Relaxed surfaces of Ga16V2O29 (P321)

Miller indices refer to the conventional cell with roughly a = 5.0 Å, c = 22.4 Å. A slab's termination, or an adsorbate's site, needn't be the most stable one. Unless it was free, the lattice is the bulk crystal's, which may come from another functional.

A (0001) slab (16 Ga, 29 O and 2 V atoms), relaxed in r2SCAN+rVV10:
47
Lattice="4.9832 0 0 -2.4916 4.3156 0 0 0 36.8254" pbc="T T F"
O 0 2.877 7.319
V 0 2.877 8.885
O 1.701 0.043 9.517
O 4.096 1.452 9.517
O 1.678 2.821 9.517
Ga 0 0 10.395
Ga 2.492 1.439 10.767
O 3.455 0.029 11.727
O 0.79 1.309 11.727
O 3.23 2.977 11.727
Ga 0 2.877 12.533
Ga 0 0 13.155
O -0.751 1.569 13.955
O 1.508 2.881 13.955
O -0.757 4.182 13.955
Ga 2.492 1.439 14.761
Ga 0 2.877 15.369
O 3.248 0.13 16.181
O 0.98 1.437 16.181
O 3.246 2.748 16.181
Ga 0 0 17
Ga 2.492 1.439 17.593
O 1.513 0 18.413
O -0.756 1.31 18.413
O 1.735 3.005 18.413
Ga 0 2.877 19.232
Ga 0 0 19.825
O 0.755 1.567 20.644
O -1.512 2.878 20.644
O 0.757 4.186 20.644
Ga 2.492 1.439 21.456
Ga 0 2.877 22.064
O 1.734 0.134 22.87
O 4 1.435 22.87
O 1.74 2.747 22.87
Ga 0 0 23.671
Ga 2.492 1.439 24.292
O 0.739 1.338 25.098
O -1.702 3.006 25.098
O 0.963 4.286 25.098
Ga 0 2.877 26.058
Ga 0 0 26.431
O -0.814 1.495 27.308
O 1.604 2.863 27.308
O -0.79 4.273 27.308
V 2.492 1.439 27.941
O 2.492 1.439 29.506

A (0001) slab (32 Ga, 58 O and 4 V atoms), relaxed in r2SCAN+rVV10 with the first 52 atoms held:
94
Lattice="4.9832 0 0 -2.4916 4.3156 0 0 0 59.4823" pbc="T T F"
Ga 2.492 1.439 17.589
O 1.512 0 18.413
O -0.756 1.309 18.413
O 1.736 3.006 18.413
Ga 0 2.877 19.236
Ga 0 0 19.828
O 0.754 1.568 20.65
O -1.511 2.878 20.65
O 0.757 4.185 20.65
Ga 2.492 1.439 21.465
Ga 0 2.877 22.073
O 1.735 0.135 22.883
O 3.999 1.435 22.883
O 1.741 2.745 22.883
Ga 0 0 23.685
Ga 2.492 1.439 24.309
O 0.737 1.339 25.116
O -1.7 3.008 25.116
O 0.963 4.284 25.116
Ga 0 2.877 26.084
Ga 0 0 26.449
O -0.822 1.492 27.33
O 1.61 2.857 27.33
O -0.788 4.281 27.33
V 2.492 1.439 27.972
O 2.492 1.439 29.545
O 0 2.877 29.937
V 0 2.877 31.511
O 1.703 0.034 32.153
O 4.102 1.458 32.153
O 1.669 2.823 32.153
Ga 0 0 33.033
Ga 2.492 1.439 33.399
O 3.455 0.032 34.366
O 0.791 1.308 34.366
O 3.228 2.976 34.366
Ga 0 2.877 35.173
Ga 0 0 35.797
O -0.751 1.57 36.6
O 1.507 2.881 36.6
O -0.757 4.18 36.6
Ga 2.492 1.439 37.409
Ga 0 2.877 38.018
O 3.248 0.131 38.832
O 0.981 1.437 38.832
O 3.246 2.747 38.832
Ga 0 0 39.654
Ga 2.492 1.439 40.246
O 1.512 0 41.07
O -0.756 1.309 41.07
O 1.736 3.006 41.07
Ga 0 2.877 41.893
O 0 2.877 7.319
V 0 2.877 8.884
O 1.701 0.043 9.517
O 4.096 1.452 9.517
O 1.678 2.821 9.517
Ga 0 0 10.395
Ga 2.492 1.439 10.767
O 3.455 0.029 11.726
O 0.79 1.309 11.726
O 3.231 2.977 11.726
Ga 0 2.877 12.533
Ga 0 0 13.154
O -0.751 1.569 13.954
O 1.508 2.881 13.954
O -0.757 4.182 13.954
Ga 2.492 1.439 14.76
Ga 0 2.877 15.369
O 3.249 0.13 16.18
O 0.98 1.437 16.18
O 3.246 2.749 16.18
Ga 0 0 17.002
Ga 0 0 42.481
O 0.754 1.567 43.302
O -1.512 2.879 43.302
O 0.757 4.185 43.302
Ga 2.492 1.439 44.114
Ga 0 2.877 44.722
O 1.734 0.134 45.528
O 4 1.435 45.528
O 1.74 2.747 45.528
Ga 0 0 46.328
Ga 2.492 1.439 46.95
O 0.739 1.338 47.756
O -1.702 3.006 47.756
O 0.963 4.286 47.756
Ga 0 2.877 48.716
Ga 0 0 49.088
O -0.814 1.495 49.966
O 1.604 2.863 49.966
O -0.79 4.273 49.966
V 2.492 1.439 50.598
O 2.492 1.439 52.164
